Relaxed structures: F-43m AlP(110) on I41/amd HfSiO4(101)

4 cells of AlP(110) on 3 of HfSiO4(101), with [001] along [1-1-1]; the film is strained by +3.9% and −0.7% in the plane and −0.6% along its normal. The learned potential PET-MAD placed the film on the substrate, for up to three pairs of terminations. DFT then relaxed up to 6 Å on each side of the interface, with the rest of the substrate held and the rest of the film rigid, and the same atoms of each slab alone.

The strained slab of F-43m AlP(110) alone (40 Al and 40 P atoms), relaxed in r2SCAN+rVV10:
80
Lattice="5.5123 0 0 -0.6751 15.8135 0 0 0 30.72" pbc="T T F"
P 4.927 2.519 6.578
P 4.758 6.473 6.576
P 4.591 10.427 6.578
P 4.42 14.38 6.58
Al 3.929 0.509 7.166
Al 3.762 4.462 7.164
Al 3.592 8.417 7.164
Al 3.424 12.369 7.165
Al 0.69 2.491 8.571
P 1.958 4.494 8.649
Al 0.521 6.444 8.568
P 1.79 8.445 8.65
Al 0.353 10.397 8.57
Al 0.184 14.35 8.57
P 2.126 0.539 8.651
P 1.621 12.398 8.65
P 4.825 2.508 10.548
P 4.657 6.46 10.546
P 4.487 10.414 10.548
P 4.318 14.368 10.547
Al 3.544 0.502 10.581
Al 3.374 4.455 10.581
Al 3.207 8.408 10.581
Al 3.037 12.362 10.581
P 2.132 0.527 12.478
Al 0.69 2.476 12.478
P 1.963 4.48 12.478
Al 0.521 6.429 12.478
P 1.794 8.434 12.478
Al 0.353 10.382 12.478
P 1.626 12.387 12.478
Al 0.184 14.336 12.478
Al 3.531 0.499 14.399
P 4.804 2.503 14.399
Al 3.362 4.452 14.399
P 4.635 6.457 14.399
Al 3.193 8.406 14.399
P 4.466 10.41 14.399
Al 3.024 12.359 14.399
P 4.297 14.364 14.399
P 2.132 0.527 16.319
Al 0.69 2.476 16.319
P 1.963 4.48 16.319
Al 0.521 6.429 16.319
P 1.794 8.434 16.319
Al 0.353 10.382 16.319
P 1.626 12.387 16.319
Al 0.184 14.336 16.319
Al 3.531 0.499 18.24
P 4.804 2.503 18.24
Al 3.362 4.452 18.24
P 4.635 6.457 18.24
Al 3.193 8.406 18.24
P 4.466 10.41 18.24
Al 3.024 12.359 18.24
P 4.297 14.364 18.24
Al 0.7 2.47 20.137
Al 0.531 6.424 20.137
Al 0.362 10.377 20.137
Al 0.193 14.331 20.137
P 2.152 0.523 20.172
P 1.984 4.476 20.172
P 1.815 8.429 20.172
P 1.646 12.383 20.172
Al 3.528 0.507 22.15
P 4.798 2.51 22.07
Al 3.359 4.461 22.15
P 4.629 6.463 22.07
Al 3.19 8.414 22.15
P 4.461 10.417 22.07
Al 3.022 12.367 22.15
P 4.292 14.37 22.07
Al 1.09 2.473 23.558
Al 0.922 6.427 23.558
Al 0.753 10.38 23.558
Al 0.584 14.333 23.558
P 2.257 0.534 24.144
P 2.088 4.488 24.144
P 1.919 8.441 24.144
P 1.75 12.394 24.144
